Relaxed structures from a DFT study of one NH3 molecule in organosilicate glass (SiCOH) with one methyl group to three Si (modelled as Si30C10O55H30)

They can include metastable forms, forms that only their symmetry keeps from distorting, and reference structures, such as a clean host or a free molecule. Many lattices were held, and may come from another functional. Learned potentials proposed many of the starting structures, and made any amorphous part.

A cell of the film with one added NH3 (10 C, 33 H, 1 N, 55 O and 30 Si atoms), relaxed in r2SCAN+rVV10:
129
Lattice="12.0068 0.1741 -0.2064 0.1736 11.9403 -0.0098 -0.2065 -0.0116 12.2432" pbc="T T T"
H 2.851 0.497 0.034
O 8.941 1.977 -0.02
H 2.794 9.489 0.011
C 11.253 0.327 0.134
O 6.765 3.469 0.218
O 8.801 8.68 0.161
O 8.753 11.305 0.228
H 11.881 1.197 0.349
O 6.521 10.006 0.342
Si 8.358 3.421 0.417
Si 3.112 4.964 0.46
H 11.853 11.396 0.633
Si 9.522 0.616 0.654
Si 8.068 9.966 0.813
Si 5.063 9.563 0.891
O 3.559 6.294 1.252
O 2.465 3.928 1.526
H 11.929 6.249 1.478
H 1.05 7.247 1.68
O 5.305 8.166 1.694
O 8.713 3.727 1.951
O 4.585 10.658 2.005
O 9.405 0.768 2.275
H 1.642 0.961 2.269
O 4.37 2.295 2.293
N 0.406 6.74 2.286
Si 4.521 6.938 2.368
O 8.22 9.878 2.424
O 6.805 1.264 2.729
Si 2.94 2.973 2.745
O 5.613 5.858 2.876
H 0.993 6.199 2.92
H 11.476 9.075 2.99
C 1.666 1.694 3.082
H 0.664 2.123 3.179
Si 8.289 1.047 3.402
Si 5.373 1.637 3.382
H 11.288 4.136 3.385
H 0.456 10.343 3.538
Si 8.87 3.868 3.557
H 10.492 5.69 3.636
O 3.615 7.447 3.608
Si 4.786 10.741 3.61
C 11.697 9.844 3.738
C 10.486 4.636 3.939
H 10.8 10.44 3.929
O 4.627 0.351 4.023
H 1.897 1.162 4.011
Si 7.803 10.202 3.951
O 3.266 3.851 4.103
O 7.633 4.717 4.136
O 6.192 10.078 4.076
O 8.711 2.371 4.21
Si 6.384 5.689 4.294
O 3.569 9.993 4.356
O 8.336 11.686 4.351
O 5.547 2.66 4.624
O 6.948 7.106 4.778
Si 3.331 8.457 4.84
H 11.088 2.119 4.872
H 11.821 0.515 5.036
H 10.728 4.593 5.003
O 8.461 9.187 5.018
Si 4.475 3.739 5.199
O 1.811 8.295 5.309
O 5.296 5.123 5.367
Si 0.305 8.882 5.478
C 11.23 1.279 5.55
O 11.417 7.771 5.72
H 10.249 0.85 5.771
Si 7.808 7.95 5.843
O 4.334 8.136 6.051
O 9 7.104 6.522
O 3.908 3.296 6.638
O 0.311 9.994 6.683
O 1.541 2.226 6.945
Si 10.574 7.073 6.894
O 3.669 0.665 7.047
O 6.795 8.442 6.992
O 11.006 5.517 7.098
Si 0.075 1.605 7.29
Si 5.216 8.648 7.314
Si 3.083 2.145 7.409
O 5.03 10.259 7.514
O 11.277 2.955 7.888
O 2.5 10.546 8.049
Si 0.886 10.639 8.043
Si 3.931 11.311 8.02
O 0.265 0.257 8.221
O 10.826 7.891 8.271
Si 11.157 4.492 8.354
H 4.718 6.608 8.518
H 8.242 9.307 8.684
C 4.682 7.672 8.773
O 3.21 2.345 9.013
H 5.293 4.351 9.009
H 3.644 7.916 9.027
O 9.854 4.679 9.315
O 0.342 9.771 9.299
H 6.917 3.774 9.397
O 0.463 4.767 9.422
Si 11.64 8.558 9.506
O 4.29 11.866 9.506
H 5.304 7.831 9.658
C 7.997 9.489 9.732
C 6.058 4.329 9.791
H 6.923 9.335 9.859
H 6.387 5.355 9.987
H 8.2 10.541 9.956
Si 3.673 1.336 10.23
O 0.741 7.305 10.227
O 8.845 6.842 10.515
Si 9.65 5.458 10.731
Si 0.552 5.76 10.708
O 10.582 8.848 10.687
Si 9.004 8.435 10.844
H 1.478 0.495 10.937
O 4.949 1.989 10.978
H 3.697 10.151 11.047
Si 5.418 3.515 11.31
O 11.146 5.789 11.308
H 3.651 8.404 11.344
H 11.262 12.066 11.289
C 2.294 1.052 11.407
O 1.773 5.354 11.64
H 1.889 2.005 11.767
O 8.851 4.538 11.753
C 3.59 9.386 11.821
O 4.143 4.318 11.915

A cell of the film with one added NH3 (10 C, 33 H, 1 N, 55 O and 30 Si atoms), relaxed in r2SCAN+rVV10:
129
Lattice="12.0068 0.1741 -0.2064 0.1736 11.9403 -0.0098 -0.2065 -0.0116 12.2432" pbc="T T T"
C 11.154 0.295 -0.003
O 8.893 2.018 -0.029
H 2.885 0.485 0.065
O 8.799 8.716 0.121
H 2.724 9.42 0.094
O 6.728 3.501 0.245
O 8.619 11.351 0.187
H 11.826 1.119 0.258
O 6.46 9.941 0.306
Si 8.323 3.459 0.432
H 11.73 11.309 0.41
Si 3.078 4.925 0.51
Si 9.454 0.621 0.587
Si 8.011 9.972 0.764
Si 5.019 9.508 0.906
O 3.535 6.228 1.337
O 2.436 3.865 1.552
O 5.282 8.114 1.705
O 8.692 3.749 1.964
O 4.585 10.61 2.033
O 9.392 0.749 2.217
H 1.595 0.936 2.304
O 4.357 2.254 2.32
Si 4.528 6.886 2.414
O 8.186 9.875 2.374
O 6.801 1.246 2.737
Si 2.925 2.928 2.777
O 5.648 5.819 2.897
H 11.613 8.973 2.979
C 1.657 1.649 3.134
H 0.664 2.085 3.279
Si 8.299 1.017 3.37
Si 5.37 1.605 3.404
H 11.295 4.149 3.369
H 0.543 10.262 3.55
Si 8.876 3.845 3.569
Si 4.8 10.699 3.635
H 10.47 5.677 3.668
O 3.677 7.4 3.688
C 11.795 9.744 3.735
C 10.492 4.618 3.948
Si 7.818 10.172 3.917
H 10.868 10.307 3.878
O 4.642 0.31 4.044
H 1.918 1.092 4.04
O 3.265 3.818 4.123
O 6.212 10.043 4.093
O 8.736 2.333 4.186
O 7.647 4.674 4.194
Si 6.398 5.653 4.326
O 8.367 11.651 4.318
O 3.596 9.95 4.401
O 5.542 2.626 4.649
O 6.956 7.07 4.816
H 11.047 2.1 4.931
Si 3.387 8.417 4.909
O 8.509 9.137 4.945
H 10.75 4.561 5.008
H 11.798 0.502 5.074
Si 4.472 3.713 5.219
O 5.297 5.093 5.387
O 1.871 8.247 5.395
Si 0.364 8.833 5.521
C 11.208 1.257 5.602
O 11.463 7.726 5.747
H 10.234 0.818 5.835
Si 7.848 7.943 5.829
O 4.391 8.123 6.124
O 9.033 7.097 6.521
O 3.901 3.287 6.662
O 0.331 9.977 6.69
Si 10.599 7.045 6.919
O 1.525 2.233 6.972
O 6.868 8.506 6.971
O 3.653 0.666 7.063
O 11.01 5.484 7.135
Si 0.072 1.583 7.331
Si 5.298 8.685 7.347
Si 3.067 2.144 7.433
O 5.077 10.297 7.516
O 11.267 2.921 7.944
O 2.533 10.512 8.046
Si 3.946 11.31 8.029
Si 0.918 10.614 8.056
O 0.308 0.232 8.243
H 8.16 1.047 8.33
O 10.849 7.871 8.289
Si 11.154 4.464 8.398
H 4.911 6.676 8.64
H 8.242 9.257 8.639
C 4.828 7.747 8.85
O 3.197 2.336 9.038
H 5.254 4.394 9.04
H 3.782 7.954 9.101
N 8.537 1.104 9.276
O 9.838 4.652 9.347
O 0.385 9.738 9.307
H 8.983 2.017 9.362
H 6.877 3.802 9.408
O 0.454 4.734 9.473
Si 11.675 8.534 9.522
O 4.294 11.861 9.52
H 5.449 7.976 9.72
C 8.105 9.558 9.678
C 6.025 4.358 9.816
H 8.498 10.576 9.788
H 7.74 1.108 9.911
H 7.032 9.595 9.883
H 6.361 5.378 10.026
Si 3.676 1.328 10.25
O 0.769 7.274 10.235
O 8.837 6.866 10.485
Si 9.626 5.479 10.74
Si 0.538 5.746 10.748
O 10.624 8.821 10.708
Si 9.029 8.46 10.812
H 1.497 0.469 10.98
O 4.965 1.988 10.976
H 10.936 0.182 11.149
H 3.584 10.116 11.108
Si 5.39 3.525 11.328
O 11.117 5.807 11.319
C 2.312 1.035 11.441
H 3.566 8.366 11.378
O 1.734 5.341 11.71
H 1.902 1.984 11.804
O 8.799 4.583 11.764
O 4.095 4.293 11.93
C 3.508 9.339 11.873

A cell of the film with one added NH3 (10 C, 33 H, 1 N, 55 O and 30 Si atoms), relaxed in r2SCAN+rVV10:
129
Lattice="12.0068 0.1741 -0.2064 0.1736 11.9403 -0.0098 -0.2065 -0.0116 12.2432" pbc="T T T"
O 8.581 8.751 -0.073
O 8.374 11.398 -0.011
H 11.67 0.97 0.066
H 2.531 9.106 0.144
H 2.875 10.83 0.054
H 11.468 11.174 0.083
H 2.458 1.014 0.161
O 6.224 9.92 0.187
Si 9.286 0.608 0.382
O 6.643 3.499 0.364
Si 8.256 3.475 0.36
Si 7.79 10.004 0.57
Si 2.932 4.833 0.713
Si 4.797 9.625 0.902
O 3.372 6.112 1.586
O 2.312 3.716 1.702
O 4.932 8.196 1.669
O 8.796 3.744 1.846
O 9.333 0.71 2.013
O 4.641 10.728 2.109
O 8.065 9.92 2.162
O 4.305 2.142 2.383
H 1.564 0.782 2.476
Si 4.414 6.931 2.5
O 6.802 1.218 2.675
Si 2.884 2.79 2.901
O 5.68 6.008 2.916
H 11.957 8.97 3.033
Si 8.323 0.977 3.238
C 1.659 1.486 3.311
Si 5.411 1.567 3.42
H 11.318 4.169 3.416
H 0.67 1.907 3.509
Si 8.893 3.827 3.462
H 10.451 5.689 3.636
Si 7.872 10.128 3.743
H 0.754 10.315 3.684
Si 4.887 10.702 3.699
O 3.647 7.398 3.843
C 12.017 9.751 3.799
C 10.47 4.633 3.93
H 11.043 10.247 3.853
O 8.795 2.293 4.04
O 7.619 4.633 4.032
O 6.29 9.975 4.07
O 4.785 0.29 4.191
H 1.973 0.921 4.196
O 3.271 3.713 4.208
O 8.45 11.592 4.167
Si 6.429 5.662 4.313
O 3.676 9.966 4.465
O 5.637 2.64 4.607
O 8.675 9.01 4.596
H 11.064 2.151 5.045
H 10.655 4.592 5.007
O 7.058 6.976 4.969
Si 3.479 8.459 5.045
H 11.686 0.494 5.147
Si 4.54 3.661 5.233
O 5.318 5.071 5.351
Si 0.476 8.864 5.63
C 11.2 1.296 5.709
Si 8.009 8.029 5.71
O 2.006 8.333 5.656
O 11.583 7.731 5.786
H 10.205 0.946 6
O 4.563 8.196 6.193
O 9.143 7.256 6.561
O 4.045 3.176 6.687
O 7.083 8.939 6.667
O 0.306 9.995 6.802
O 1.664 2.093 6.964
Si 10.701 7.078 6.959
O 3.816 0.556 7.207
O 11.057 5.501 7.156
Si 5.608 8.705 7.324
Si 0.174 1.575 7.386
Si 3.202 2.046 7.467
O 5.135 10.161 7.888
O 11.448 2.965 7.994
O 2.554 10.466 8.1
H 6.544 6.684 8.229
Si 0.946 10.612 8.154
Si 3.983 11.225 8.22
O 0.351 0.236 8.338
O 10.997 7.852 8.349
Si 11.211 4.495 8.434
H 8.405 9.375 8.452
H 4.82 6.762 8.552
C 5.739 7.354 8.55
O 3.277 2.328 9.06
H 5.039 4.387 9.218
O 9.85 4.642 9.32
O 0.429 9.749 9.427
H 6.629 3.675 9.498
C 8.183 9.63 9.488
O 0.454 4.818 9.567
H 5.952 7.672 9.572
Si 11.709 8.544 9.631
H 7.099 9.701 9.604
H 8.587 10.629 9.685
O 4.159 11.824 9.722
C 5.84 4.284 9.955
H 6.268 5.27 10.156
H 3.561 7.583 10.153
Si 3.559 1.341 10.347
O 8.802 6.893 10.333
O 0.758 7.302 10.471
Si 9.539 5.492 10.677
Si 8.967 8.484 10.681
O 10.568 8.841 10.728
H 10.761 0.177 10.885
Si 0.461 5.755 10.9
H 4.337 6.334 10.855
H 1.299 0.583 10.96
N 4.002 7.281 11.02
H 3.277 9.734 11.039
O 4.803 1.941 11.194
C 2.034 1.281 11.37
H 1.574 2.277 11.382
O 10.987 5.813 11.363
Si 5.253 3.477 11.498
O 8.608 4.632 11.645
H 3.244 7.204 11.692
O 1.567 5.27 11.936
C 10.747 0.2 11.98
O 8.577 2.035 12.052
O 3.971 4.265 12.115
C 3.089 9.829 12.107

A cell of the film with one added NH3 (10 C, 33 H, 1 N, 55 O and 30 Si atoms), relaxed in r2SCAN+rVV10:
129
Lattice="12.0068 0.1741 -0.2064 0.1736 11.9403 -0.0098 -0.2065 -0.0116 12.2432" pbc="T T T"
H 2.572 0.507 -0.025
O 8.965 1.983 -0.034
H 2.748 9.418 0.02
O 6.735 3.394 0.102
C 11.206 0.245 0.175
O 8.816 8.708 0.197
O 8.673 11.33 0.263
H 11.87 1.088 0.382
Si 8.317 3.41 0.366
Si 3.086 4.987 0.447
O 6.487 9.975 0.418
H 6.777 7.037 0.495
Si 9.485 0.613 0.671
H 11.76 11.303 0.691
Si 5 9.589 0.922
Si 8.036 9.969 0.854
O 3.504 6.319 1.255
O 2.443 3.937 1.496
O 8.591 3.739 1.912
O 5.137 8.262 1.859
O 4.54 10.757 1.981
O 9.356 0.798 2.286
H 1.59 0.987 2.269
O 4.322 2.301 2.293
Si 4.393 6.964 2.431
O 8.217 9.872 2.465
O 6.74 1.251 2.741
Si 2.896 2.994 2.733
O 5.534 5.91 2.895
H 11.545 9.027 2.925
C 1.607 1.731 3.072
H 0.608 2.167 3.153
H 11.209 4.185 3.291
Si 8.229 1.067 3.407
Si 5.309 1.637 3.393
Si 8.787 3.896 3.513
H 10.39 5.724 3.549
H 0.462 10.32 3.511
Si 4.725 10.766 3.59
O 3.46 7.378 3.684
C 11.703 9.804 3.679
H 10.772 10.368 3.787
C 10.41 4.673 3.858
O 4.547 0.368 4.05
H 1.826 1.21 4.01
Si 7.753 10.229 3.975
O 3.229 3.874 4.087
O 7.572 4.762 4.107
O 6.141 10.124 4.062
O 8.634 2.412 4.192
Si 6.321 5.725 4.303
O 3.515 9.969 4.297
O 8.301 11.712 4.366
O 5.499 2.672 4.624
O 6.887 7.135 4.803
H 11.001 2.161 4.859
H 10.671 4.645 4.918
Si 3.262 8.465 4.868
H 11.714 0.547 4.997
O 8.386 9.223 5.067
Si 4.426 3.754 5.193
O 5.25 5.134 5.378
O 1.759 8.362 5.408
C 11.142 1.313 5.529
Si 0.235 8.908 5.484
O 11.336 7.795 5.694
H 10.159 0.895 5.763
Si 7.739 7.974 5.879
O 4.301 8.172 6.051
O 8.939 7.123 6.541
O 3.85 3.309 6.629
O 0.152 10.045 6.657
O 1.497 2.195 6.877
Si 10.517 7.094 6.888
O 3.658 0.679 7.048
O 6.733 8.443 7.04
O 10.963 5.54 7.071
Si 0.019 1.622 7.255
Si 3.028 2.145 7.382
Si 5.15 8.647 7.352
O 4.968 10.258 7.573
O 11.261 2.989 7.862
O 2.409 10.561 7.923
Si 0.799 10.666 8.001
Si 3.845 11.313 8.009
O 0.191 0.283 8.202
Si 11.135 4.523 8.33
O 10.793 7.907 8.262
H 4.634 6.586 8.492
H 8.154 9.317 8.725
C 4.585 7.644 8.775
H 5.107 4.161 8.921
O 3.1 2.354 8.989
H 3.536 7.873 8.998
H 6.708 3.494 9.253
O 9.837 4.703 9.3
O 0.307 9.789 9.27
O 0.443 4.806 9.389
Si 11.606 8.581 9.496
O 4.102 11.855 9.522
C 5.92 4.144 9.653
H 6.331 5.154 9.722
H 5.173 7.781 9.687
C 7.92 9.481 9.778
H 6.861 9.26 9.934
H 8.074 10.541 10.006
Si 3.492 1.336 10.224
O 0.702 7.331 10.224
O 8.861 6.862 10.532
Si 9.649 5.464 10.726
Si 0.535 5.78 10.692
O 10.552 8.89 10.676
H 1.249 0.571 10.84
Si 8.981 8.462 10.865
O 4.753 1.96 11.022
H 3.628 10.185 11.093
H 6.86 6.465 11.246
C 2.067 1.091 11.348
Si 5.331 3.462 11.26
O 11.143 5.774 11.305
H 3.691 8.431 11.333
H 11.216 11.962 11.335
O 1.77 5.368 11.604
H 1.685 2.052 11.71
O 8.808 4.546 11.72
N 6.148 6.914 11.818
C 3.552 9.389 11.838
O 4.15 4.379 11.912
H 5.392 6.241 11.929

A cell of the film with one added NH3 (10 C, 33 H, 1 N, 55 O and 30 Si atoms), relaxed in r2SCAN+rVV10:
129
Lattice="11.9281 0.253 0.5191 0.2599 12.0237 -0.0703 0.5195 -0.0606 11.5323" pbc="T T T"
O 10.507 1.745 0.447
Si 4.7 11.1 0.398
O 6.234 11.621 0.401
C 0.609 9.711 0.468
O 1.047 1.061 0.615
H 11.839 10.719 0.608
H 12.09 8.976 0.83
O 3.485 0.199 1.091
O 8.526 7.31 1.137
Si 9.058 5.782 1.241
O 5.168 7.213 1.182
O 4.282 3.017 1.337
O 4.573 9.755 1.271
O 12.013 3.746 1.39
H 6.958 4.55 1.367
Si 11.987 5.356 1.615
Si 8.192 8.799 1.622
Si 2.08 0.613 1.77
C 7.849 4.637 1.996
O 10.491 5.802 2.035
H 8.282 3.635 2.096
Si 5.24 8.537 2.101
H 9.949 0.474 2.331
O 1.07 5.516 2.267
Si 0.988 9.958 2.252
O 6.789 8.858 2.433
O 1.714 11.403 2.521
O 9.362 9.388 2.551
O 2.388 1.847 2.768
Si 3.655 2.874 2.826
O 1.967 8.787 2.775
H 8.332 0.36 3.018
H 7.554 5.003 2.984
H 6.131 11.476 3.218
C 9.652 12.2 3.151
O 3.134 4.298 3.351
O 4.444 8.276 3.469
Si 9.981 10.455 3.61
Si 1.862 5.261 3.668
O 11.581 10.18 3.696
H 4.45 11.28 3.744
O 4.796 2.315 3.8
H 9.697 0.829 4.049
Si 2.89 8.207 3.977
C 5.461 11.533 4.083
O 2.46 6.663 4.212
H 9.489 6.866 4.415
H 0.384 3.537 4.597
N 8.489 6.905 4.612
H 7.595 1.782 4.67
H 8.258 7.89 4.738
H 5.776 10.767 4.801
Si 5.241 1.193 4.905
C 0.767 4.505 4.938
H 5.411 6.429 5.061
O 9.349 10.126 5.064
H 6.205 4.877 5.325
H 4.442 4.976 5.341
H 2.792 10.255 5.314
C 6.91 1.685 5.517
H 8.347 6.461 5.521
C 2.786 9.18 5.527
H 0.383 0.462 5.626
C 5.356 5.497 5.633
H 11.84 5.403 5.684
H 1.316 4.339 5.872
H 6.885 2.654 6.022
O 4.12 1.235 6.114
H 1.9 8.955 6.126
H 3.664 8.962 6.143
H 7.338 0.958 6.216
H 11.73 8.696 6.222
Si 9.703 9.991 6.639
C 0.452 0.536 6.718
H 10.424 7.668 6.828
C 10.911 8.641 6.947
H 0.92 1.492 6.964
H 1.374 11.761 6.998
O 10.206 11.413 7.22
O 8.27 9.665 7.336
Si 5.412 5.794 7.43
Si 3.965 1.317 7.704
O 9.815 1.98 7.733
O 6.877 6.416 7.838
O 4.251 6.834 7.92
Si 10.717 0.627 7.981
H 11.334 8.68 7.956
O 5.873 10.447 8.048
O 2.831 2.413 8.084
O 3.744 11.914 8.25
O 5.216 4.402 8.276
O 5.378 1.768 8.376
O 7.58 3.272 8.382
Si 7.312 9.933 8.581
O 9.942 4.408 8.749
O 3.54 9.29 8.655
Si 9.126 3.012 8.766
Si 4.466 10.602 8.846
Si 6.055 3.152 8.884
O 1.972 4.678 9.05
Si 3.543 7.725 9.07
Si 7.443 6.994 9.243
O 9.041 6.809 9.311
O 2.001 7.274 9.273
Si 2.302 3.144 9.415
O 7.068 8.554 9.39
O 11.62 6.305 9.517
O 10.765 0.409 9.615
O 7.949 10.996 9.625
Si 10.137 5.69 9.72
Si 1.167 5.947 9.661
O 0.957 2.426 9.968
O 9.152 2.375 10.256
O 4.757 10.762 10.417
O 5.981 3.181 10.508
O 6.687 6.237 10.464
O 4.359 7.558 10.462
O 3.37 3.008 10.626
Si 10.006 1.139 10.854
O 9.933 5.232 11.249
Si 8.135 11.078 11.235
O 1.04 5.792 11.264
Si 5.314 6.544 11.284
Si 4.681 3.567 11.397
H 2.038 9.701 11.39
Si 0.569 2.089 11.511
O 4.518 5.167 11.499
O 9.028 0.124 11.63
O 8.57 9.639 11.811

A cell of the film with one added NH3 (10 C, 33 H, 1 N, 55 O and 30 Si atoms), relaxed in r2SCAN+rVV10:
129
Lattice="11.9281 0.253 0.5191 0.2599 12.0237 -0.0703 0.5195 -0.0606 11.5323" pbc="T T T"
Si 4.694 11.107 0.388
O 6.224 11.637 0.383
C 0.613 9.715 0.47
O 1.041 1.05 0.605
H 11.852 10.724 0.598
H 12.089 8.982 0.836
O 3.479 0.2 1.092
Si 9.044 5.784 1.231
O 5.146 7.212 1.183
O 8.548 7.324 1.153
O 4.29 3.014 1.325
O 4.583 9.76 1.261
O 12.025 3.738 1.389
H 6.832 4.8 1.59
Si 11.98 5.346 1.622
Si 8.19 8.818 1.613
Si 2.074 0.617 1.767
H 8.124 3.63 1.892
C 7.827 4.676 2.029
O 10.474 5.77 2.027
Si 5.235 8.54 2.096
O 1.042 5.516 2.287
Si 0.981 9.967 2.255
H 9.984 0.5 2.353
O 6.789 8.835 2.432
O 9.351 9.433 2.529
O 1.707 11.413 2.526
O 2.38 1.862 2.751
Si 3.655 2.88 2.811
O 1.962 8.8 2.782
H 8.356 0.407 3.016
H 7.76 4.869 3.106
C 9.409 0.206 3.234
H 6.161 11.494 3.221
O 3.139 4.312 3.321
O 4.441 8.29 3.466
Si 9.974 10.477 3.609
Si 1.868 5.264 3.669
O 11.572 10.188 3.694
H 4.478 11.29 3.741
O 4.787 2.32 3.791
Si 2.889 8.216 3.978
H 9.713 0.848 4.069
C 5.487 11.549 4.084
O 2.464 6.67 4.205
H 0.342 3.583 4.622
H 7.604 1.79 4.669
H 9.551 5.837 4.795
H 5.804 10.786 4.804
Si 5.25 1.212 4.902
C 0.81 4.511 4.97
H 5.363 6.458 5.066
O 9.338 10.134 5.057
H 4.485 4.944 5.311
H 6.261 4.957 5.332
H 2.769 10.255 5.331
C 6.909 1.733 5.512
N 8.93 5.424 5.49
C 2.792 9.178 5.535
H 0.382 0.466 5.627
C 5.363 5.515 5.623
H 11.947 5.458 5.795
H 1.405 4.275 5.861
H 6.886 2.731 5.959
H 8.435 6.185 5.954
O 4.12 1.243 6.106
H 3.688 8.975 6.129
H 9.522 4.992 6.198
H 11.741 8.727 6.215
H 1.924 8.928 6.151
H 7.329 1.041 6.251
Si 9.693 9.983 6.627
C 0.446 0.54 6.719
H 10.433 7.654 6.736
C 10.902 8.63 6.912
H 0.901 1.501 6.969
H 1.376 11.772 7.001
O 10.208 11.396 7.224
O 8.265 9.656 7.335
Si 5.391 5.799 7.421
Si 3.96 1.318 7.696
O 9.805 1.969 7.729
O 6.844 6.438 7.845
O 4.216 6.823 7.913
H 11.294 8.631 7.934
Si 10.711 0.618 7.978
O 5.866 10.443 8.046
O 2.824 2.414 8.079
O 3.738 11.913 8.235
O 5.206 4.4 8.262
O 5.371 1.767 8.373
O 7.574 3.272 8.376
O 3.53 9.288 8.649
Si 7.308 9.936 8.577
O 9.936 4.401 8.737
Si 9.116 3.003 8.76
Si 4.456 10.601 8.839
Si 6.048 3.154 8.871
O 1.963 4.679 9.055
Si 3.526 7.723 9.066
Si 7.428 7.003 9.245
O 9.027 6.803 9.289
O 1.984 7.276 9.284
Si 2.298 3.143 9.412
O 7.066 8.565 9.401
O 11.606 6.296 9.527
O 10.761 0.407 9.614
O 7.945 11.009 9.613
Si 10.119 5.685 9.71
Si 1.155 5.945 9.668
O 0.952 2.424 9.963
O 9.146 2.372 10.252
O 4.74 10.767 10.411
O 5.978 3.187 10.495
O 6.686 6.245 10.473
O 4.353 7.558 10.452
O 3.368 3.004 10.621
Si 10.003 1.138 10.852
O 9.889 5.23 11.238
Si 8.125 11.087 11.223
O 1.028 5.79 11.272
Si 5.303 6.546 11.281
Si 4.68 3.567 11.387
H 2.049 9.693 11.4
Si 0.568 2.085 11.507
O 4.51 5.166 11.491
O 9.024 0.123 11.63
O 8.543 9.64 11.797
O 11.021 1.69 11.976

A cell of the film with one added NH3 (10 C, 33 H, 1 N, 55 O and 30 Si atoms), relaxed in r2SCAN+rVV10:
129
Lattice="11.9281 0.253 0.5191 0.2599 12.0237 -0.0703 0.5195 -0.0606 11.5323" pbc="T T T"
Si 4.687 11.114 0.386
O 6.215 11.656 0.39
Si 11.958 2.407 0.516
C 0.632 9.736 0.48
H 11.865 10.741 0.611
O 1.001 1.059 0.66
H 12.119 8.999 0.837
O 3.453 0.201 1.069
O 8.561 7.348 1.14
Si 9.057 5.81 1.238
O 5.131 7.215 1.199
O 4.345 2.995 1.329
O 4.583 9.768 1.261
O 12.016 3.761 1.384
H 6.898 4.686 1.422
Si 11.981 5.359 1.649
Si 8.19 8.838 1.608
Si 2.069 0.621 1.787
C 7.81 4.722 2.025
H 8.196 3.7 2.111
O 10.474 5.792 2.053
Si 5.233 8.549 2.102
H 10.021 0.467 2.257
O 1.039 5.493 2.329
Si 0.987 9.974 2.271
O 6.79 8.838 2.43
O 9.348 9.455 2.525
O 1.726 11.412 2.557
O 2.42 1.862 2.763
Si 3.698 2.874 2.813
O 1.956 8.792 2.792
H 8.396 0.436 2.916
H 7.537 5.079 3.024
C 9.445 0.229 3.154
H 6.043 11.45 3.21
O 3.192 4.32 3.295
O 4.444 8.309 3.477
Si 9.977 10.515 3.589
Si 1.91 5.247 3.684
O 11.57 10.194 3.697
H 4.35 11.288 3.721
O 4.825 2.319 3.81
H 9.766 0.925 3.938
Si 2.891 8.216 3.985
C 5.364 11.514 4.068
O 2.495 6.662 4.207
H 10.023 4.502 4.353
H 8.778 3.464 4.575
H 0.522 3.488 4.677
N 9.788 3.558 4.656
H 7.624 1.447 4.753
H 5.658 10.735 4.781
Si 5.203 1.161 4.907
C 0.929 4.447 5.016
O 9.321 10.219 5.038
H 5.44 6.451 5.073
H 4.513 4.964 5.304
H 2.751 10.25 5.338
H 6.277 4.917 5.37
C 2.767 9.173 5.543
H 0.363 0.549 5.607
C 6.888 1.536 5.557
H 10.008 3.488 5.649
C 5.396 5.513 5.636
H 1.567 4.257 5.888
H 12.027 5.333 5.865
H 6.957 2.549 5.966
O 4.075 1.25 6.108
H 1.884 8.924 6.137
H 11.685 8.692 6.153
H 3.648 8.968 6.159
H 7.184 0.841 6.35
H 10.321 7.666 6.618
Si 9.681 10.016 6.601
C 0.444 0.596 6.699
C 10.837 8.607 6.84
H 0.894 1.556 6.965
H 1.384 11.826 6.953
O 10.242 11.398 7.23
O 8.252 9.711 7.314
Si 5.401 5.804 7.437
Si 3.942 1.322 7.702
O 9.795 1.986 7.714
O 6.853 6.425 7.87
O 4.222 6.832 7.909
H 11.218 8.545 7.864
Si 10.718 0.641 7.969
O 5.85 10.443 8.033
O 2.823 2.425 8.101
O 3.727 11.917 8.245
O 7.565 3.282 8.342
O 5.195 4.404 8.269
O 5.367 1.769 8.356
Si 7.299 9.953 8.564
O 3.524 9.288 8.659
Si 9.104 3.015 8.752
O 9.931 4.406 8.752
Si 4.449 10.602 8.839
Si 6.045 3.154 8.86
O 1.976 4.678 9.115
Si 3.528 7.722 9.07
O 9.041 6.811 9.316
Si 7.443 7.011 9.256
O 1.988 7.274 9.292
Si 2.307 3.137 9.448
O 7.081 8.575 9.382
O 11.618 6.287 9.55
O 10.763 0.44 9.605
O 7.918 11.028 9.609
Si 10.127 5.686 9.727
Si 1.162 5.95 9.704
O 0.967 2.406 9.988
O 9.112 2.375 10.239
O 4.752 10.762 10.407
O 5.995 3.179 10.483
O 6.704 6.266 10.496
O 4.359 7.546 10.453
O 3.386 2.984 10.648
Si 9.99 1.156 10.842
Si 8.11 11.103 11.218
O 9.904 5.227 11.257
O 1.033 5.827 11.312
Si 5.311 6.544 11.292
Si 4.707 3.553 11.394
H 2.069 9.726 11.415
O 4.536 5.152 11.499
O 9.019 0.13 11.613
O 8.527 9.656 11.791
O 10.996 1.721 11.968
